Relaxed structures: Fm-3m MgS(100) on P63/m LaBr3(10-11)

10 cells of MgS(100) on 2 of LaBr3(10-11), with [01-3] along [1-210]; the film is strained by +0.7% and −2.7% in the plane and +0.8% along its normal. The learned potential PET-MAD placed the film on the substrate, for up to three pairs of terminations. DFT then relaxed up to 6 Å on each side of the interface, with the rest of the substrate held and the rest of the film rigid, and the same atoms of each slab alone.

The interface (60 Br, 20 La, 70 Mg and 70 S atoms), relaxed in r2SCAN+rVV10:
220
Lattice="7.973 0 0 0 16.5002 0 0 0 50.4" pbc="T T F"
Br 2.148 4.457 6.83
Br 6.135 12.707 6.83
Br 0.496 0.732 6.944
Br 4.482 8.982 6.944
Br 6.814 5.677 7.51
Br 2.827 13.927 7.51
La 4.009 6.221 8.349
La 0.023 14.471 8.349
La 0.025 3.104 8.797
La 4.012 11.354 8.797
Br 4.858 3.247 9.047
Br 0.872 11.497 9.047
Br 6.678 0.307 9.845
Br 2.692 8.557 9.845
Br 1.845 5.114 10.296
Br 5.831 13.364 10.296
Br 2.068 1.53 10.524
Br 6.054 9.78 10.524
Br 5.299 6.289 11.067
Br 1.312 14.539 11.067
Br 7.13 3.329 11.791
Br 3.144 11.579 11.791
La 3.988 3.618 11.995
La 0.001 11.868 11.995
La 0 0.472 12.616
La 3.987 8.722 12.616
Br 4.833 0.77 12.811
Br 0.847 9.02 12.811
Br 2.725 6.058 13.572
Br 6.712 14.308 13.572
Br 1.878 2.598 14.006
Br 5.865 10.848 14.006
Br 6.095 7.286 14.374
Br 2.108 15.536 14.374
Br 5.248 3.826 14.809
Br 1.261 12.076 14.809
Br 7.126 0.864 15.57
Br 3.139 9.114 15.57
La 3.987 1.163 15.765
La 0 9.413 15.765
La 3.987 6.251 16.395
La 0 14.501 16.395
Br 0.847 6.549 16.59
Br 4.833 14.799 16.59
Br 2.725 3.587 17.35
Br 6.712 11.837 17.35
Br 1.878 0.127 17.785
Br 5.865 8.377 17.785
Br 6.095 4.815 18.153
Br 2.108 13.065 18.153
Br 5.248 1.355 18.588
Br 1.261 9.605 18.588
Br 3.139 6.643 19.349
Br 7.126 14.893 19.349
La 0 6.941 19.544
La 3.987 15.192 19.544
La 3.962 3.77 20.194
La 0.024 12.058 20.158
Br 0.827 4.073 20.322
Br 4.852 12.307 20.301
Br 2.671 1.122 21.117
Br 6.663 9.388 21.144
Br 5.846 5.881 21.592
Br 1.921 14.133 21.608
Br 6.01 2.294 21.839
Br 2.171 10.538 21.831
Br 1.284 7.162 22.325
Br 5.28 15.404 22.297
Br 7.156 12.46 23.106
Br 2.978 4.173 23.243
La 7.888 4.229 23.248
La 4.079 12.627 23.237
La 0.008 9.524 23.82
La 3.728 1.253 24.077
Br 0.799 1.453 24.261
Br 5.192 10.01 24.621
Br 7.192 6.561 24.983
Br 3.385 14.962 25.046
Br 5.776 3.053 25.149
Br 1.962 11.59 25.083
S 3.16 1.539 27.193
S 6.316 16.383 27.731
Mg 0.75 0.72 27.839
Mg 5.555 2.392 27.836
S 0.009 3.223 27.829
S 1.561 6.507 27.846
S 7.866 11.39 27.837
S 4.722 13.041 27.788
Mg 3.908 15.514 27.821
S 4.723 4.889 27.884
Mg 7.127 5.707 27.911
S 6.324 8.177 27.907
S 3.108 9.74 27.899
Mg 2.297 12.233 27.909
S 1.482 14.72 27.873
Mg 2.367 4.04 27.959
Mg 3.94 7.322 28.047
Mg 5.482 10.591 27.99
Mg 7.095 13.903 27.997
Mg 0.741 8.947 28.132
S 0.766 0.736 30.426
S 5.5 2.341 30.419
Mg 7.915 3.198 30.415
Mg 4.741 4.847 30.449
Mg 4.702 13.083 30.43
Mg 1.523 14.735 30.428
S 3.918 15.6 30.419
Mg 6.323 16.395 30.37
S 2.36 3.964 30.486
S 7.132 5.658 30.501
Mg 1.542 6.472 30.459
Mg 6.311 8.142 30.488
Mg 3.128 9.792 30.483
S 5.509 10.624 30.532
Mg 7.896 11.441 30.461
S 2.316 12.267 30.488
S 7.086 13.923 30.513
Mg 3.139 1.523 30.595
S 3.924 7.307 30.555
S 0.734 8.96 30.576
Mg 0.735 0.713 33.102
S 3.127 1.538 33.102
Mg 5.519 2.363 33.102
S 7.911 3.188 33.102
Mg 2.33 4.013 33.102
S 4.722 4.838 33.102
Mg 7.114 5.663 33.102
S 1.533 6.488 33.102
Mg 3.925 7.313 33.102
S 6.316 8.138 33.102
Mg 0.735 8.963 33.102
S 3.127 9.788 33.102
Mg 5.519 10.613 33.102
S 7.911 11.438 33.102
Mg 2.33 12.263 33.102
S 4.722 13.088 33.102
Mg 7.114 13.913 33.102
S 1.533 14.738 33.102
Mg 3.925 15.563 33.102
S 6.316 16.388 33.102
S 0.735 0.713 35.713
Mg 3.127 1.538 35.713
S 5.519 2.363 35.713
Mg 7.911 3.188 35.713
S 2.33 4.013 35.713
Mg 4.722 4.838 35.713
S 7.114 5.663 35.713
Mg 1.533 6.488 35.713
S 3.925 7.313 35.713
Mg 6.316 8.138 35.713
S 0.735 8.963 35.713
Mg 3.127 9.788 35.713
S 5.519 10.613 35.713
Mg 7.911 11.438 35.713
S 2.33 12.263 35.713
Mg 4.722 13.088 35.713
S 7.114 13.913 35.713
Mg 1.533 14.738 35.713
S 3.925 15.563 35.713
Mg 6.316 16.388 35.713
Mg 0.735 0.713 38.324
S 3.127 1.538 38.324
Mg 5.519 2.363 38.324
S 7.911 3.188 38.324
Mg 2.33 4.013 38.324
S 4.722 4.838 38.324
Mg 7.114 5.663 38.324
S 1.533 6.488 38.324
Mg 3.925 7.313 38.324
S 6.316 8.138 38.324
Mg 0.735 8.963 38.324
S 3.127 9.788 38.324
Mg 5.519 10.613 38.324
S 7.911 11.438 38.324
Mg 2.33 12.263 38.324
S 4.722 13.088 38.324
Mg 7.114 13.913 38.324
S 1.533 14.738 38.324
Mg 3.925 15.563 38.324
S 6.316 16.388 38.324
S 0.735 0.711 40.903
S 5.519 2.361 40.903
S 2.329 4.011 40.903
S 7.113 5.661 40.903
S 3.924 7.311 40.903
S 0.735 8.961 40.903
S 5.519 10.611 40.903
S 2.329 12.261 40.903
S 7.113 13.911 40.903
S 3.924 15.562 40.903
Mg 3.126 1.538 40.986
Mg 7.91 3.188 40.986
Mg 4.721 4.838 40.986
Mg 1.532 6.488 40.986
Mg 6.316 8.138 40.986
Mg 3.126 9.788 40.986
Mg 7.91 11.438 40.986
Mg 4.721 13.088 40.986
Mg 1.532 14.738 40.986
Mg 6.316 16.388 40.986
Mg 0.732 0.716 43.422
Mg 5.516 2.365 43.422
Mg 2.327 4.016 43.422
Mg 7.111 5.666 43.422
Mg 3.922 7.316 43.422
Mg 0.732 8.966 43.422
Mg 5.516 10.616 43.422
Mg 2.327 12.266 43.422
Mg 7.111 13.916 43.422
Mg 3.922 15.566 43.422
S 3.126 1.537 43.61
S 7.91 3.187 43.61
S 4.721 4.837 43.61
S 1.531 6.487 43.61
S 6.315 8.137 43.61
S 3.126 9.787 43.61
S 7.91 11.437 43.61
S 4.721 13.087 43.61
S 1.531 14.737 43.61
S 6.315 16.387 43.61

The strained slab of Fm-3m MgS(100) alone (70 Mg and 70 S atoms), relaxed in r2SCAN+rVV10:
140
Lattice="7.973 0 0 0 16.5002 0 0 0 28.8" pbc="T T F"
S 3.11 1.556 6.49
S 7.893 3.205 6.49
S 4.704 4.855 6.489
S 1.514 6.505 6.49
S 6.298 8.155 6.49
S 3.109 9.805 6.49
S 7.893 11.455 6.49
S 4.704 13.105 6.49
S 1.515 14.756 6.49
S 6.299 16.406 6.49
Mg 0.717 0.732 6.683
Mg 5.501 2.382 6.683
Mg 2.311 4.032 6.683
Mg 7.095 5.682 6.683
Mg 3.906 7.332 6.683
Mg 0.717 8.982 6.683
Mg 5.501 10.632 6.683
Mg 2.312 12.282 6.683
Mg 7.096 13.932 6.683
Mg 3.906 15.582 6.683
Mg 3.11 1.556 9.13
Mg 7.894 3.206 9.13
Mg 4.705 4.856 9.13
Mg 1.516 6.506 9.131
Mg 6.299 8.156 9.13
Mg 3.11 9.806 9.13
Mg 7.894 11.456 9.13
Mg 4.705 13.106 9.13
Mg 1.516 14.756 9.13
Mg 6.299 16.406 9.13
S 0.718 0.73 9.197
S 5.502 2.381 9.197
S 2.313 4.031 9.197
S 7.097 5.681 9.197
S 3.908 7.331 9.197
S 0.718 8.98 9.197
S 5.502 10.63 9.197
S 2.313 12.281 9.197
S 7.097 13.931 9.197
S 3.908 15.581 9.197
Mg 0.72 0.731 11.789
S 3.112 1.556 11.789
Mg 5.504 2.381 11.789
S 7.896 3.206 11.789
Mg 2.314 4.031 11.789
S 4.706 4.856 11.789
Mg 7.098 5.681 11.789
S 1.517 6.506 11.789
Mg 3.909 7.332 11.789
S 6.301 8.156 11.789
Mg 0.72 8.982 11.789
S 3.112 9.806 11.789
Mg 5.504 10.632 11.789
S 7.896 11.457 11.789
Mg 2.314 12.281 11.789
S 4.706 13.107 11.789
Mg 7.098 13.931 11.789
S 1.517 14.757 11.789
Mg 3.909 15.582 11.789
S 6.301 16.407 11.789
S 0.72 0.731 14.4
Mg 3.112 1.556 14.4
S 5.504 2.381 14.4
Mg 7.896 3.206 14.4
S 2.314 4.031 14.4
Mg 4.706 4.856 14.4
S 7.098 5.681 14.4
Mg 1.517 6.506 14.4
S 3.909 7.332 14.4
Mg 6.301 8.156 14.4
S 0.72 8.982 14.4
Mg 3.112 9.806 14.4
S 5.504 10.632 14.4
Mg 7.896 11.457 14.4
S 2.314 12.281 14.4
Mg 4.706 13.107 14.4
S 7.098 13.931 14.4
Mg 1.517 14.757 14.4
S 3.909 15.582 14.4
Mg 6.301 16.407 14.4
Mg 0.72 0.731 17.012
S 3.112 1.556 17.012
Mg 5.504 2.381 17.012
S 7.896 3.206 17.012
Mg 2.314 4.031 17.012
S 4.706 4.856 17.012
Mg 7.098 5.681 17.012
S 1.517 6.506 17.012
Mg 3.909 7.332 17.012
S 6.301 8.156 17.012
Mg 0.72 8.982 17.012
S 3.112 9.806 17.012
Mg 5.504 10.632 17.012
S 7.896 11.457 17.012
Mg 2.314 12.281 17.012
S 4.706 13.107 17.012
Mg 7.098 13.931 17.012
S 1.517 14.757 17.012
Mg 3.909 15.582 17.012
S 6.301 16.407 17.012
S 0.719 0.73 19.59
S 5.503 2.38 19.59
S 2.314 4.03 19.59
S 7.098 5.68 19.59
S 3.908 7.33 19.59
S 0.719 8.98 19.59
S 5.503 10.63 19.59
S 2.314 12.28 19.59
S 7.098 13.93 19.59
S 3.908 15.58 19.59
Mg 3.111 1.557 19.673
Mg 7.895 3.207 19.673
Mg 4.705 4.857 19.673
Mg 1.516 6.507 19.673
Mg 6.3 8.157 19.673
Mg 3.111 9.807 19.673
Mg 7.895 11.457 19.673
Mg 4.705 13.107 19.673
Mg 1.516 14.757 19.673
Mg 6.3 16.407 19.673
Mg 0.717 0.734 22.109
Mg 5.501 2.384 22.109
Mg 2.311 4.034 22.109
Mg 7.095 5.684 22.109
Mg 3.906 7.334 22.109
Mg 0.717 8.984 22.109
Mg 5.501 10.634 22.109
Mg 2.311 12.284 22.109
Mg 7.095 13.934 22.109
Mg 3.906 15.584 22.109
S 3.11 1.556 22.298
S 7.894 3.205 22.298
S 4.705 4.856 22.298
S 1.516 6.506 22.298
S 6.3 8.156 22.298
S 3.11 9.806 22.298
S 7.894 11.456 22.298
S 4.705 13.106 22.298
S 1.516 14.756 22.298
S 6.3 16.406 22.298
